Relaxed surfaces of PtInTe (Pbca)

Miller indices refer to the conventional cell with roughly a = 6.8 Å, b = 6.8 Å, c = 11.8 Å. A slab's termination, or an adsorbate's site, needn't be the most stable one. Unless it was free, the lattice is the bulk crystal's, which may come from another functional.

A (001) slab (8 In, 8 Pt and 8 Te atoms), relaxed in r2SCAN+rVV10:
24
Lattice="6.7799 0 0 0 6.8099 0 0 0 24.3785" pbc="T T F"
Te 4.183 3.071 7.104
Te 5.987 6.476 7.104
Pt 3.549 0.645 7.989
Pt 6.621 4.05 7.989
In 1.091 1.655 8.262
In 2.298 5.06 8.262
In 4.503 1.813 10.132
In 5.667 5.218 10.132
Pt 0.102 2.798 10.629
Pt 3.288 6.203 10.629
Te 0.795 0.234 11.323
Te 2.595 3.639 11.323
Te 4.185 0.234 13.055
Te 5.985 3.639 13.055
Pt 3.491 2.798 13.749
Pt 6.678 6.203 13.749
In 1.113 1.813 14.246
In 2.277 5.218 14.246
In 4.481 1.655 16.116
In 5.688 5.06 16.116
Pt 0.159 0.645 16.389
Pt 3.231 4.05 16.389
Te 0.793 3.071 17.274
Te 2.597 6.476 17.274

A (121) slab (32 In, 32 Pt and 32 Te atoms), relaxed in r2SCAN+rVV10:
96
Lattice="13.6337 0 0 -6.7432 13.5931 0 0 0 25.5879" pbc="T T F"
Te 0.362 6.203 7.179
Te -5.348 13.465 7.294
In 3.903 2.381 7.405
Te 2.384 12.404 7.38
Pt 2.131 4.323 7.525
In 0.121 9.14 7.695
In 11.962 2.925 7.837
Pt -2.07 5.517 8.055
Te -2.883 8.054 8.2
In 7.893 10.848 8.235
Te 6.326 7.042 8.301
Pt -2.964 13.472 8.422
Pt 10.522 0.77 8.535
In 9.094 4.992 8.769
In -0.365 12.763 8.837
In 5.04 12.099 8.922
In 3.74 5.773 8.968
Pt 5.726 9.556 8.992
Pt -0.381 0.929 9.17
Pt 5.811 1.678 9.161
Te 3.195 8.898 9.249
Te 8.438 2.086 9.254
Pt 1.33 10.884 9.365
Te 1.257 3.091 9.628
Pt -1.186 9.248 10.065
Te -3.009 11.279 10.078
In 0.387 7.105 10.19
Te 5.485 3.883 10.435
Pt 7.342 5.872 10.526
In 8.919 8.022 10.497
In 3.423 1.341 10.609
Te -1.883 4.844 10.678
Pt 8.136 10.504 10.889
In 11.523 1.87 11.014
Pt 2.891 6.968 11.194
Te 2.941 12.292 11.254
Te -6.224 13.076 11.282
Pt 0.623 4.859 11.642
In 5.596 9.915 11.637
Pt 9.02 1.365 11.87
In 0.26 10.621 11.863
In 8.353 3.905 12.148
Te 5.434 7.033 12.119
Te 6.465 0.545 12.182
Pt 9.893 6.071 12.198
Te -2.074 8.203 12.442
Pt 4.653 2.605 12.693
In 3.069 4.714 12.689
Pt 2.237 0.753 12.895
In -2.921 12.237 12.899
Te 2.221 8.748 13.146
Te 0.426 2.813 13.406
Pt 3.888 10.88 13.39
In 5.428 13.046 13.44
Te 8.347 9.919 13.469
Pt 11.504 1.993 13.718
In -0.113 6.33 13.725
Pt -0.476 12.092 13.946
In 8.185 7.036 13.951
Te 6.371 3.876 14.306
Te 10.84 4.66 14.333
Pt -2.743 9.983 14.394
In 9.001 1.489 14.574
Pt 5.645 6.447 14.699
Te 2.031 12.107 14.91
In 3.468 2.017 14.979
In 4.862 8.929 15.091
Pt 6.439 11.079 15.062
Te -5.338 13.069 15.153
In -0.24 9.847 15.398
Te 3.156 5.672 15.51
Pt 1.333 7.703 15.523
Te 5.633 0.267 15.96
Pt -1.183 6.067 16.223
Te 12.086 1.272 16.334
Te -3.047 8.054 16.339
Pt 1.079 1.68 16.427
Pt 7.271 2.429 16.418
Pt 8.055 7.396 16.596
In -3.593 11.178 16.62
In 8.742 4.852 16.666
In 0.513 4.188 16.75
In 4.687 11.96 16.819
Pt 10.003 2.588 17.053
Pt 3.111 3.479 17.166
Te 7.455 9.909 17.287
In 5.888 6.103 17.353
Te 3.03 8.897 17.388
Pt 2.218 11.434 17.533
In 8.562 0.433 17.751
In 0.026 7.811 17.893
Pt -1.984 12.629 18.063
In 2.987 0.977 18.183
Te -2.237 4.547 18.208
Te 5.495 3.486 18.294
Te -0.215 10.749 18.409

A (112) slab (24 In, 24 Pt and 24 Te atoms), relaxed in r2SCAN+rVV10 with the first 29 atoms held:
72
Lattice="9.6095 0 0 -0.0425 15.2398 0 0 0 25.4858" pbc="T T F"
Te 0.698 3.433 10.845
In 0.379 7.248 10.857
In 5.217 14.834 10.899
Te 6.79 5.638 10.97
Pt 5.346 10.016 11.073
Pt 0.403 9.928 11.181
Pt 7.738 13.946 11.171
Pt 2.794 13.858 11.279
Te 4.398 2.734 11.706
Te 0.428 12.598 11.781
Pt 2.032 1.473 12.208
Pt 6.698 1.386 12.316
Pt 4.423 5.404 12.306
Pt 9.09 5.316 12.414
Te 7.646 9.694 12.517
In 9.219 0.497 12.588
In 4.447 8.083 12.63
Te 4.128 11.899 12.642
In 2.001 5.232 13.339
Te 1.737 8.995 13.378
In 6.838 12.818 13.381
Te 7.915 3.307 13.838
In 2.771 14.724 13.835
In 7.651 7.07 13.877
Te 5.524 0.403 14.574
In 5.205 4.219 14.587
In 0.433 11.805 14.628
Te 2.006 2.608 14.699
Pt 0.562 6.986 14.802
Te 4.679 0.731 6.904
In 9.548 2.731 7.523
Te 2.144 8.822 7.461
Te 7.751 14.593 7.542
Pt 7.035 1.859 7.626
Pt 2.626 2.06 7.686
Te 9.248 5.961 7.83
Pt 5.304 13.866 8.309
In 4.61 3.583 8.646
Pt 1.747 4.418 8.638
Pt 7.151 4.463 8.627
Pt 9.35 8.486 8.622
Te 2.774 12.893 8.708
In 9.202 11.156 8.831
Pt 0.138 13.812 8.947
Pt 4.131 8.37 9.073
In 6.823 8.27 9.472
In 1.846 0.574 9.66
Te 6.491 11.986 9.678
Te 3.137 6.215 10.048
In 7.612 2.343 10.131
In 2.773 10.352 10.118
Pt 5.214 6.918 14.942
Pt 3.013 10.926 14.858
Pt 7.661 10.772 15.021
Te 9.183 15.026 15.56
Te 5.285 9.575 15.668
Pt 6.806 13.825 15.878
Pt 4.312 2.241 16.137
Pt 9.294 2.457 16.082
Pt 1.883 13.598 16.095
In 4.434 12.795 16.203
In 9.066 5.078 16.279
Te 2.798 6.867 16.32
Te 8.859 8.773 16.457
In 1.859 9.817 16.923
In 6.817 2.362 16.998
Te 6.347 6.034 17.291
In 8.217 12.167 17.269
In 3.88 4.41 17.632
Te 3.26 0.206 17.684
In 1.552 2.497 17.995
Te 1.133 12.246 18.426

A (211) slab (32 In, 32 Pt and 32 Te atoms), relaxed in r2SCAN+rVV10:
96
Lattice="13.6487 0 0 6.7956 13.6121 0 0 0 26.1235" pbc="T T F"
In 16.488 9.187 7.836
In 18.41 12.981 7.778
Pt 16.424 6.559 7.948
Te 13.95 0.764 8.105
Te 8.491 3.4 8.239
Te 15.659 4.087 8.243
Te 6.695 10.315 8.19
Te 6.639 0.124 8.327
Pt 15.888 13.039 8.262
Te 5.377 6.772 8.543
Pt 8.584 12.169 8.587
In 5.269 4.038 8.748
Te 11.952 6.232 8.675
In 9.78 9.747 8.826
In 3.549 0.48 8.868
Te 13.326 9.699 8.904
Pt 11.56 11.72 8.994
In 9.149 5.998 9.169
Pt 7.644 8.137 9.224
Pt 17.877 10.883 9.337
In 10.219 1.356 9.699
Pt 10.969 3.898 9.691
Pt 6.684 2.302 10.085
In 15.193 7.112 10.121
Pt 3.504 2.725 10.17
In 15.326 11.429 10.224
In 13.536 4.039 10.387
Pt 12.807 1.385 10.58
Pt 12.743 7.813 10.834
Te 17.278 8.965 11.172
In 8.601 12.086 11.194
Te 18.911 12.436 11.288
Pt 5.304 6.74 11.363
Te 10.277 8.655 11.505
In 6.84 4.518 11.577
In 6.85 8.946 11.646
Te 11.937 12.167 11.587
Te 1.673 1.401 11.652
Te 3.4 4.871 11.788
Pt 8.402 6.699 11.77
Te 8.344 1.068 11.883
In 5.027 1.502 12.09
Te 10.071 4.575 12.081
Pt 14.527 5.695 12.254
In 13.729 9.535 12.581
Pt 14.448 12.135 12.601
In 11.818 1.909 12.997
Pt 6.931 11.154 13.027
In 12.081 6.481 13.126
Pt 10.116 10.849 13.096
Pt 16.248 9.867 13.523
In 16.966 12.467 13.543
Pt 9.372 2.695 13.869
Te 13.828 3.815 14.043
In 5.224 6.888 14.034
Te 15.556 7.322 14.24
Te 6.851 3.519 14.335
Pt 1.849 1.691 14.354
In 3.411 3.872 14.547
Te 8.578 6.989 14.471
Te 5.11 9.836 14.537
In 10.196 13.057 14.478
Te 6.77 13.347 14.619
Pt 4.947 1.65 14.76
Te 11.784 9.566 14.835
In 8.446 9.916 14.929
Te 13.417 13.037 14.951
Pt 11.156 0.578 15.289
Pt 11.093 7.005 15.543
In 10.364 4.351 15.736
In 15.369 10.573 15.899
In 8.706 1.278 16.002
Pt 6.747 5.666 15.953
Pt 3.567 6.088 16.038
Pt 12.93 4.492 16.432
In 13.68 7.034 16.425
Pt 12.818 11.12 16.787
Pt 2.606 0.253 16.9
In 14.751 2.392 16.954
Pt 5.487 10.282 17.129
Te 17.369 12.303 17.22
In 6.702 7.91 17.256
In 7.267 12.255 17.298
Te 11.948 2.158 17.449
In 4.982 4.352 17.376
Pt 8.463 9.833 17.536
Te 4.874 1.619 17.581
Te 17.26 8.266 17.797
Te 8.241 4.303 17.881
Te 15.409 4.99 17.884
Pt 14.808 8.963 17.861
Te 10.352 11.688 17.934
Te 9.949 7.627 18.019
Pt 7.475 1.831 18.175
In 12.285 9.021 18.346
In 14.207 12.815 18.288

A (104) slab (32 In, 32 Pt and 32 Te atoms), relaxed in r2SCAN+rVV10:
96
Lattice="6.8099 0 0 0 29.5869 0 0 0 25.2454" pbc="T T F"
Te 3.537 0.011 7.811
Te 6.678 14.804 7.811
Te 2.349 3.285 7.856
Te 1.056 18.078 7.856
Pt 1.127 0.939 8.223
Te 5.918 2.567 8.225
Pt 2.278 15.732 8.223
Te 4.297 17.36 8.225
In 1.951 6.973 8.513
In 1.454 21.767 8.513
In 4.907 6.06 8.584
In 1.316 11.092 8.587
Pt 5.872 12.471 8.632
In 5.308 20.853 8.584
In 2.089 25.885 8.587
Pt 4.343 27.264 8.632
Te 3.346 13.331 8.725
Te 0.059 28.125 8.725
Pt 0.459 4.803 8.82
Pt 2.946 19.596 8.82
In 4.835 10.091 8.99
In 5.38 24.884 8.99
Pt 3.934 1.863 9.845
Pt 6.281 16.656 9.845
Pt 2.556 9.141 9.914
Pt 0.849 23.934 9.914
Te 0.016 8.705 10.794
Te 3.389 23.498 10.794
In 1.705 0.913 10.897
In 1.7 15.707 10.897
Pt 6.002 6.119 11.121
Pt 4.213 20.913 11.121
In 1.555 4.812 11.215
Te 0.156 12.527 11.182
In 1.85 19.605 11.215
Te 3.249 27.32 11.182
In 5.069 14.778 11.277
In 5.146 29.572 11.277
In 4.983 3.715 11.45
Pt 2.766 13.395 11.388
In 5.232 18.508 11.45
Pt 0.639 28.188 11.388
Te 3.455 7.054 11.466
Te 6.76 21.847 11.466
Te 3.477 10.838 11.877
Te 6.738 25.632 11.877
Pt 2.644 2.84 12.521
Pt 0.761 17.633 12.521
Pt 6.049 10.468 12.724
Pt 4.166 25.262 12.724
Te 0.072 2.47 13.368
Te 3.333 17.263 13.368
Te 0.05 6.254 13.78
In 1.578 9.593 13.796
Te 3.355 21.047 13.78
In 1.827 24.386 13.796
Pt 4.044 14.707 13.857
Pt 6.171 29.5 13.857
In 4.96 8.496 14.03
In 1.741 13.323 13.968
In 5.255 23.289 14.03
In 1.664 28.116 13.968
Te 3.561 0.781 14.063
Pt 2.597 7.189 14.124
Te 6.654 15.575 14.063
Pt 0.808 21.982 14.124
In 5.11 12.394 14.349
In 5.105 27.188 14.349
Te 3.421 4.603 14.451
Te 6.794 19.397 14.451
Pt 5.961 4.167 15.332
Pt 4.254 18.96 15.332
Pt 0.529 11.445 15.401
Pt 2.876 26.239 15.401
In 1.43 3.217 16.255
In 1.975 18.011 16.255
Pt 3.864 8.505 16.425
Pt 6.351 23.298 16.425
Te 3.464 14.77 16.52
Te 6.751 29.564 16.52
Pt 2.467 0.837 16.613
Pt 0.938 15.631 16.613
In 4.721 2.216 16.659
In 5.356 6.334 16.732
In 1.502 7.248 16.661
In 5.494 17.01 16.659
In 4.859 21.128 16.732
In 1.903 22.041 16.661
Te 2.513 10.741 17.02
Pt 4.532 12.369 17.023
Te 0.892 25.534 17.02
Pt 5.683 27.163 17.023
Te 5.754 10.023 17.389
Te 0.132 13.297 17.435
Te 4.461 24.816 17.389
Te 3.273 28.091 17.435

A (011) slab (16 In, 16 Pt and 16 Te atoms), relaxed in r2SCAN+rVV10:
48
Lattice="6.7799 0 0 0 13.6487 0 0 0 25.8992" pbc="T T F"
Te 3.099 8.141 7.531
Te 2.655 1.507 7.748
In 1.557 4.665 8.339
In 1.78 11.815 8.336
Te 5.978 13.541 8.536
Pt 1.003 9.293 8.576
Pt 0.293 2.343 8.682
In 5.224 9.959 8.709
In 4.636 3.376 8.949
Pt 3.765 5.997 8.914
Te 6.326 6.934 9.095
Pt 3.432 13.446 9.73
Pt 3.236 10.515 10.313
In 1.042 13.623 10.892
In 2.298 6.719 11.032
Te 0.752 3.248 11.089
Te 0.733 10.215 11.207
Pt 3.262 4.213 11.295
Te 4.15 1.639 11.741
Pt 6.714 7.677 11.715
In 5.58 5.273 11.883
In 4.543 12.169 11.852
Te 4.179 8.712 12.03
Pt 6.673 1.424 12.868
Pt 0.107 12.167 13.031
Te 2.601 4.879 13.869
In 2.237 1.423 14.047
In 1.2 8.319 14.016
Pt 0.065 5.915 14.184
Te 2.63 11.952 14.158
Pt 3.518 9.378 14.604
Te 6.047 3.376 14.692
Te 6.028 10.343 14.81
In 4.481 6.872 14.867
In 5.737 13.617 15.007
Pt 3.544 3.076 15.586
Pt 3.348 0.145 16.169
Te 0.454 6.657 16.804
In 2.144 10.215 16.95
Pt 3.015 7.594 16.985
In 1.556 3.632 17.19
Pt 6.487 11.248 17.217
Pt 5.777 4.299 17.323
Te 0.802 0.05 17.363
In 5 1.776 17.563
In 5.223 8.926 17.56
Te 4.124 12.084 18.151
Te 3.681 5.451 18.368

A (210) slab (32 In, 32 Pt and 32 Te atoms), relaxed in r2SCAN+rVV10:
96
Lattice="11.8284 0 0 0 15.2141 0 0 0 25.71" pbc="T T F"
Te 7.897 0.237 7.584
Te 9.845 7.844 7.584
Te 8.323 3.938 7.74
Te 9.42 11.545 7.74
Te 2.756 1.698 8.113
In 11.361 2.183 8.119
Te 3.158 9.305 8.113
In 6.381 9.791 8.119
In 5.407 2.967 8.444
Pt 1.555 4.113 8.438
Pt 5.1 7.582 8.408
In 0.507 10.574 8.444
Pt 4.359 11.72 8.438
Pt 0.814 15.189 8.408
Te 3.905 5.282 8.614
In 7.504 6.539 8.644
In 0.433 6.579 8.552
Te 2.01 12.889 8.614
In 10.239 14.146 8.644
In 5.481 14.187 8.552
Pt 10.642 4.502 8.963
Pt 7.101 12.109 8.963
Pt 7.499 2.062 9.619
Pt 10.244 9.669 9.619
Pt 4.597 0.96 10.08
Pt 1.318 8.567 10.08
Te 9.837 1.719 10.882
In 0.693 4.045 10.944
Te 7.906 9.326 10.882
In 5.221 11.652 10.944
In 0.9 0.417 11.165
In 6.908 4.07 11.235
Te 9.796 5.629 11.163
In 5.014 8.024 11.165
In 10.834 11.677 11.235
Te 7.947 13.236 11.163
Pt 4.513 5.359 11.344
Pt 1.401 12.966 11.344
Pt 7.382 6.684 11.365
Pt 10.36 14.291 11.365
Te 2.039 6.554 11.706
Te 3.875 14.161 11.706
In 6.738 0.606 11.77
In 11.004 8.213 11.77
Te 3.814 2.806 11.86
Te 2.1 10.413 11.86
Pt 10.439 3.604 12.838
Pt 7.304 11.211 12.838
Pt 1.39 2.439 12.872
Pt 4.525 10.046 12.872
Te 8.014 3.237 13.85
In 5.09 5.437 13.94
Te 9.728 10.844 13.85
In 0.824 13.044 13.94
Te 7.953 7.096 14.004
Te 9.789 14.703 14.004
Pt 1.468 6.966 14.345
Pt 4.446 14.573 14.345
Pt 7.315 0.684 14.366
Pt 10.427 8.291 14.366
Te 2.033 0.414 14.547
In 4.92 1.973 14.475
In 10.929 5.625 14.545
Te 3.882 8.021 14.547
In 0.994 9.58 14.475
In 6.814 13.232 14.545
In 11.135 1.998 14.766
Te 1.992 4.324 14.828
In 6.607 9.605 14.766
Te 3.923 11.931 14.828
Pt 7.232 5.083 15.63
Pt 10.511 12.69 15.63
Pt 4.33 3.98 16.091
Pt 1.585 11.588 16.091
Pt 1.187 1.541 16.747
Pt 4.728 9.148 16.747
Te 7.924 0.761 17.096
In 1.59 7.111 17.066
Te 9.819 8.368 17.096
In 4.324 14.718 17.066
In 6.347 7.07 17.158
In 11.396 14.677 17.158
Pt 10.273 1.93 17.272
In 6.422 3.076 17.266
Pt 11.014 6.068 17.302
Pt 7.47 9.537 17.272
In 11.321 10.683 17.266
Pt 6.729 13.675 17.302
In 0.467 3.859 17.591
Te 9.072 4.345 17.597
In 5.447 11.466 17.591
Te 8.67 11.952 17.597
Te 3.505 2.105 17.97
Te 2.409 9.712 17.97
Te 3.931 5.806 18.126
Te 1.983 13.413 18.126

A (122) slab (32 In, 32 Pt and 32 Te atoms), relaxed in r2SCAN+rVV10 with the first 40 atoms held:
96
Lattice="13.6487 0 0 3.3978 14.7885 0 0 0 24.8023" pbc="T T F"
Te 13.824 11.623 10.41
Pt 11.133 3.442 10.502
In 3.361 2.07 10.567
Te 13.677 2.438 10.604
In 11.846 9.438 10.628
Pt 3.579 14.503 10.573
In 8.655 4.501 10.665
Te 6.825 11.502 10.688
In 3.492 11.869 10.725
Pt 6.672 14.225 10.719
Pt 9.369 10.497 10.79
Te 6.677 2.316 10.883
Te 12.125 5.902 11.138
In 10.354 12.924 11.112
In 1.793 5.504 11.173
Te 5.126 5.781 11.417
Pt 15.529 10.037 11.848
Pt 12.832 13.765 11.777
Pt 7.67 6.391 12.221
Pt 4.973 10.119 12.15
Te 15.376 14.375 12.581
In 5.06 14.652 12.825
In 10.147 7.232 12.886
Te 8.376 14.254 12.86
Te 10.427 3.051 13.115
Pt 11.133 9.659 13.208
In 8.449 0.866 13.333
Pt 13.83 5.931 13.279
In 3.361 8.287 13.273
Te 13.677 8.654 13.31
Te 3.427 2.93 13.394
In 13.743 3.297 13.431
Pt 3.274 5.653 13.425
In 8.655 10.718 13.37
Pt 5.971 1.925 13.495
Te 6.677 8.533 13.588
In 6.956 4.352 13.818
Te 12.125 12.119 13.844
In 15.442 11.72 13.878
Te 5.126 11.998 14.122
Te 2.27 2.132 6.881
Te 8.102 1.763 7.295
Te 13.906 5.426 7.548
In 5.159 2.059 7.622
In 13.14 9.73 7.661
Te 6.77 5.246 7.789
Te 3.456 11.013 7.783
In 11.711 3.67 7.912
In 6.536 10.446 7.861
Pt 14.552 12.006 7.914
In 12.121 13.05 8.037
Pt 9.125 4.153 8.078
Pt 3.654 8.376 8.062
Te 10.118 10.824 8.15
In 3.543 5.797 8.224
Pt 6.426 7.814 8.191
Te 15.567 14.475 8.292
In 10.364 6.56 8.396
In 5.184 14.713 8.523
Te 8.541 14.214 8.704
Pt 12.813 7.477 9.044
Pt 1.935 3.834 9.082
Pt 7.684 0.197 9.504
Pt 5.001 3.916 9.472
Te 15.311 8.172 9.826
In 10.185 1.009 10.035
Te 8.36 8.008 10.052
In 5.011 8.404 10.274
Pt 12.065 1.49 14.547
Pt 9.429 5.197 14.477
Pt 7.575 12.702 14.924
Pt 1.486 1.488 14.964
Te 12.011 5.736 15.24
Pt 15.48 9.094 15.379
Pt 10.048 11.451 15.541
Te 5.007 5.723 15.627
In 1.617 6.383 15.62
Pt 13.971 12.703 15.748
In 9.836 14.067 15.828
In 16.824 14.358 15.794
Pt 7.71 1.579 15.865
Pt 2.906 4.057 15.868
In 8.36 7.043 16.024
Te 10.71 9.025 15.989
Pt 3.244 11.786 16.008
In 5.058 2.304 16.126
Pt 13.085 7.957 16.09
Te 10.081 0.415 16.244
Pt 6.047 8.278 16.152
In 7.476 10.508 16.424
Te 6.619 14.733 16.469
In 11.993 3.169 16.57
Te 8.956 3.797 16.748
Te 3.858 9.438 16.988
In 13.783 10.435 17.032
Te 1.143 2.922 17.389

A (102) slab (24 In, 24 Pt and 24 Te atoms), relaxed in r2SCAN+rVV10:
72
Lattice="6.8099 0 0 0 17.9939 0 0 0 27.55" pbc="T T F"
In 1.693 6.118 7.6
In 1.712 15.115 7.6
In 5.527 5.154 8.058
In 4.688 14.151 8.058
Te 1.093 2.62 8.214
Te 2.312 11.617 8.214
Te 4.389 1.805 8.45
Te 5.826 10.802 8.45
Pt 3.151 4.13 8.781
Pt 0.254 13.127 8.781
Te 3.501 8.346 8.868
Te 6.714 17.343 8.868
Pt 2.3 0.395 9.087
Pt 1.105 9.392 9.087
Pt 6.26 1.806 10.34
Pt 4.249 6.243 10.308
Te 6.791 7.306 10.345
Pt 3.955 10.803 10.34
Pt 5.966 15.24 10.308
Te 3.424 16.302 10.345
In 1.835 5.064 10.869
In 1.57 14.061 10.869
In 5.154 4.002 11.361
In 5.061 12.999 11.361
In 1.656 1.187 11.672
In 1.749 10.184 11.672
In 5.058 0.462 12.274
In 5.157 9.459 12.274
Pt 0.693 3.516 12.653
Pt 2.712 12.513 12.653
Te 3.266 7.207 12.762
Pt 0.648 8.128 12.835
Te 0.139 16.204 12.762
Pt 2.757 17.125 12.835
Te 3.266 3.461 13.592
Te 0.139 12.458 13.592
Te 6.671 5.76 13.958
Te 3.544 14.757 13.958
Pt 4.053 1.093 14.715
Pt 6.162 10.09 14.715
Te 6.671 2.014 14.789
Te 3.543 11.011 14.789
Pt 4.098 5.705 14.897
Pt 6.117 14.701 14.897
In 1.653 8.759 15.276
In 1.752 17.756 15.276
In 5.061 8.033 15.878
In 5.154 17.03 15.878
In 1.749 5.218 16.189
In 1.656 14.215 16.189
In 5.24 4.157 16.681
In 4.975 13.154 16.681
Te 3.386 1.915 17.205
Pt 0.844 2.977 17.242
Pt 2.855 7.415 17.21
Te 0.019 10.912 17.205
Pt 2.561 11.974 17.242
Pt 0.55 16.412 17.21
Pt 5.705 8.825 18.463
Pt 4.51 17.822 18.463
Te 0.096 0.874 18.682
Te 3.309 9.871 18.682
Pt 6.556 5.09 18.769
Pt 3.659 14.087 18.769
Te 0.984 7.415 19.1
Te 2.421 16.412 19.1
Te 4.498 6.6 19.336
Te 5.717 15.597 19.336
In 2.122 4.066 19.492
In 1.283 13.063 19.492
In 5.098 3.102 19.95
In 5.117 12.099 19.95

A (010) slab (16 In, 16 Pt and 16 Te atoms), relaxed in r2SCAN+rVV10:
48
Lattice="6.7799 0 0 0 11.8284 0 0 0 28.3104" pbc="T T F"
Te 4.127 7.971 6.996
Te 0.737 9.771 6.996
Pt 6.502 7.645 8.234
Pt 3.112 10.098 8.234
In 2.173 6.866 8.943
In 5.563 10.876 8.943
In 1.875 0.483 9.039
In 5.265 5.431 9.039
Pt 6.473 1.312 10.251
Pt 3.083 4.602 10.251
Te 3.966 2.123 10.724
Te 0.576 3.791 10.724
Te 6.015 8.002 10.75
Te 2.625 9.741 10.75
Pt 3.494 7.288 11.463
Pt 0.104 10.455 11.463
In 1.123 0.896 12.458
In 4.513 5.018 12.458
In 1.16 6.667 12.482
In 4.55 11.075 12.482
Pt 3.457 1.441 13.501
Pt 0.067 4.473 13.501
Te 4.208 7.987 13.987
Te 0.818 9.756 13.987
Te 5.962 2.073 14.323
Te 2.572 3.841 14.323
Pt 6.713 7.355 14.81
Pt 3.323 10.387 14.81
In 2.23 0.753 15.828
In 5.62 5.161 15.828
In 2.267 6.81 15.852
In 5.657 10.932 15.852
Pt 6.676 1.374 16.847
Pt 3.286 4.541 16.847
Te 4.155 2.088 17.56
Te 0.765 3.826 17.56
Te 6.204 8.037 17.586
Te 2.814 9.705 17.586
Pt 3.697 7.227 18.06
Pt 0.307 10.516 18.06
In 1.515 6.398 19.272
In 4.905 11.345 19.272
In 1.217 0.952 19.367
In 4.607 4.962 19.367
Pt 3.668 1.731 20.076
Pt 0.278 4.183 20.076
Te 6.043 2.057 21.315
Te 2.653 3.857 21.315

A (021) slab (32 In, 32 Pt and 32 Te atoms), relaxed in r2SCAN+rVV10:
96
Lattice="6.7799 0 0 0 24.6175 0 0 0 27.8437" pbc="T T F"
In 0.191 8.277 7.235
In 3.198 20.585 7.235
Te 0.643 12.187 7.644
Te 2.747 24.495 7.644
Te 4.076 10.435 8.043
Te 6.094 22.743 8.043
Pt 0.369 0.505 8.718
Pt 3.021 12.814 8.718
In 1.643 2.854 8.974
In 1.747 15.163 8.974
In 4.697 1.415 9.216
Pt 6.541 10.168 9.18
In 5.473 13.724 9.216
Pt 3.629 22.476 9.18
Te 3.219 6.454 9.538
Te 0.171 18.763 9.538
Pt 0.792 7.363 9.685
Pt 2.598 19.672 9.685
Pt 3.868 3.94 9.954
Pt 6.302 16.249 9.954
Te 6.408 4.953 10.155
In 2.21 9.793 10.19
Te 3.762 17.262 10.155
In 1.18 22.102 10.19
In 5.389 8.343 10.753
In 4.781 20.652 10.753
Te 0.81 0.82 11.242
Te 2.58 13.129 11.242
Te 5.913 11.442 11.55
Te 4.257 23.75 11.55
Pt 3.311 1.7 11.735
Pt 0.079 14.009 11.735
In 2.272 4.158 12.095
Pt 3.187 8.014 12.056
In 1.117 16.467 12.095
Pt 0.203 20.323 12.056
In 5.641 2.573 12.528
Pt 3.387 10.931 12.485
In 4.529 14.882 12.528
Pt 0.003 23.24 12.485
Pt 6.685 4.988 12.901
Pt 3.485 17.297 12.901
Te 0.67 7.59 13.006
Te 2.72 19.898 13.006
Te 4.135 5.887 13.492
Te 6.035 18.195 13.492
In 1.036 10.718 13.65
In 2.354 23.027 13.65
In 4.426 9.126 14.193
In 5.744 21.435 14.193
Te 2.645 1.649 14.351
Te 0.745 13.958 14.351
Te 4.06 12.254 14.837
Te 6.109 24.563 14.837
Pt 0.095 2.547 14.942
Pt 3.295 14.856 14.942
In 1.139 4.963 15.315
In 2.251 17.271 15.315
Pt 6.777 8.913 15.359
Pt 3.393 21.221 15.359
In 4.507 3.377 15.748
In 5.662 15.686 15.748
Pt 6.577 11.83 15.787
Pt 3.593 24.138 15.787
Pt 3.469 5.835 16.109
Pt 6.701 18.144 16.109
Te 2.523 8.402 16.293
Te 0.867 20.711 16.293
Te 5.97 6.715 16.601
Te 4.2 19.024 16.601
In 1.999 11.501 17.091
In 1.391 23.81 17.091
Te 0.372 2.582 17.689
In 5.6 10.051 17.654
Te 3.018 14.891 17.689
In 4.57 22.36 17.654
Pt 2.912 3.596 17.89
Pt 0.478 15.904 17.89
Pt 5.988 0.172 18.159
Pt 4.182 12.481 18.159
Te 3.561 1.081 18.306
Te 6.609 13.39 18.306
In 2.083 6.12 18.627
In 1.307 18.429 18.627
Pt 3.151 9.676 18.663
Pt 0.239 21.985 18.663
In 5.137 4.681 18.87
In 5.033 16.99 18.87
Pt 6.411 7.031 19.125
Pt 3.759 19.339 19.125
Te 0.686 9.41 19.801
Te 2.704 21.718 19.801
Te 4.033 7.658 20.199
Te 6.137 19.966 20.199
In 3.581 11.567 20.608
In 6.588 23.876 20.608
